Relaxed structures: In0.1875Ga0.8125As/In0.0625Al0.1875Ga0.75As0.8125Sb0.1875 on GaAs(001)

Each layer is strained to the substrate's lattice, and an alloy is one quasirandom cell.

Bulk In0.0625Al0.1875Ga0.75As0.8125Sb0.1875, strained in its (001) plane (3 Al, 13 As, 12 Ga, 1 In and 3 Sb atoms), relaxed in r2SCAN+rVV10:
32
Lattice="7.9917 0 0 0 7.9917 0 0 0 11.7496" pbc="T T T"
Al 0.075 7.977 0.615
Ga 3.936 7.959 0.615
Ga 3.992 4.027 0.72
Al 7.983 4.012 0.729
As 1.999 4.104 2.092
As 2.007 7.869 2.083
As 5.975 4.022 2.191
Sb 5.981 7.987 2.188
In 2.08 1.998 3.549
Ga 2.009 5.97 3.646
Ga 5.893 2.094 3.682
Ga 5.988 5.921 3.755
As 0.039 5.948 5.137
As 3.964 5.964 5.146
As 4.031 2.036 5.229
Sb 7.941 2.027 5.22
Ga 0.083 7.877 6.625
Ga 3.931 7.978 6.556
Ga 3.989 4.019 6.663
Al 0.005 4.108 6.745
As 2.016 4.012 8.109
As 5.976 4.023 8.13
As 2.022 7.976 8.098
Sb 5.983 7.964 8.121
Ga 2.003 2.014 9.527
Ga 2.017 5.979 9.542
Ga 5.993 2.082 9.623
Ga 5.977 5.908 9.644
As 0.033 2.034 11.012
As 3.968 2.028 11.018
As 0.018 5.958 10.989
As 3.978 5.96 10.994

A superlattice of the two layers (5 Al, 43 As, 37 Ga, 6 In and 5 Sb atoms), relaxed in r2SCAN:
96
Lattice="7.9917 0 0 0 7.9917 0 0 0 35.0564" pbc="T T T"
Ga 3.987 4.021 0.701
Ga 4.018 7.965 0.674
Ga 0.011 4.1 0.828
In 7.972 7.869 0.809
As 2.046 4.027 2.19
As 5.947 4.044 2.18
As 2.138 7.977 2.225
As 5.851 7.958 2.267
Ga 2.056 2.01 3.597
Ga 5.934 2.021 3.592
Ga 2.082 5.994 3.644
Ga 5.907 5.979 3.671
As 7.99 1.999 4.897
As 0.005 5.999 4.919
As 3.996 2.011 5.118
As 3.988 5.988 5.181
In 7.991 0.008 6.544
In 0.001 3.994 6.543
Ga 3.994 0.016 6.578
Ga 3.992 3.985 6.571
As 2.083 0.006 8.092
As 5.906 0.006 8.089
As 2.097 3.993 8.072
As 5.893 3.994 8.069
Ga 2.05 2.012 9.489
Ga 5.939 2.01 9.487
Ga 2.051 5.983 9.487
Ga 5.938 5.985 9.484
As 7.99 2.082 10.808
As 7.989 5.912 10.815
As 3.994 1.994 10.974
As 3.996 6.001 10.979
In 0.008 0.008 12.346
Ga 7.985 3.99 12.314
Ga 3.99 0.006 12.406
Ga 4 3.993 12.38
As 1.98 3.989 13.756
As 6.009 3.98 13.78
As 2.074 0.007 13.902
As 5.919 0.016 13.876
Ga 2.009 2.048 15.25
Ga 1.997 5.943 15.221
Ga 5.991 5.974 15.202
Ga 5.981 2.018 15.271
As 4.006 5.946 16.606
As 7.977 5.969 16.627
As 0.01 2.024 16.677
As 3.985 2.036 16.699
Ga 3.939 7.94 18.001
Al 0.075 7.971 18.019
Ga 4.027 4.041 18.118
Al 7.958 4.019 18.114
As 2.001 4.114 19.449
As 2.014 7.861 19.471
As 5.983 4.029 19.606
Sb 5.979 7.983 19.584
In 2.075 2.008 20.914
Ga 2.009 5.961 21.028
Ga 5.889 2.092 21.077
Ga 5.989 5.927 21.159
As 0.044 5.946 22.526
As 3.96 5.963 22.535
As 4.02 2.039 22.608
Sb 7.946 2.028 22.601
Ga 3.928 7.981 23.938
Ga 3.988 4.018 24.048
Ga 0.093 7.878 24.004
Al 0.006 4.106 24.131
As 2.015 4.013 25.494
As 5.977 4.022 25.513
As 2.022 7.977 25.478
Sb 5.989 7.968 25.494
Ga 2.002 2.011 26.905
Ga 2.015 5.983 26.921
Ga 5.995 2.08 27.004
Ga 5.98 5.913 27.02
As 0.036 2.032 28.392
As 3.965 2.02 28.389
As 0.02 5.957 28.371
As 3.976 5.969 28.366
Al 0.077 7.976 29.742
Ga 3.979 4.025 29.82
Ga 3.942 7.961 29.751
Al 0.003 4.008 29.859
As 2.014 4.089 31.229
As 2.007 7.864 31.211
As 5.957 4.015 31.273
Sb 5.992 7.986 31.322
In 2.091 1.98 32.695
Ga 5.877 2.115 32.789
Ga 2.017 5.967 32.776
Ga 5.979 5.889 32.85
As 0.02 5.882 34.215
Sb 7.919 2.088 34.318
As 3.981 5.975 34.272
As 4.051 2.011 34.372
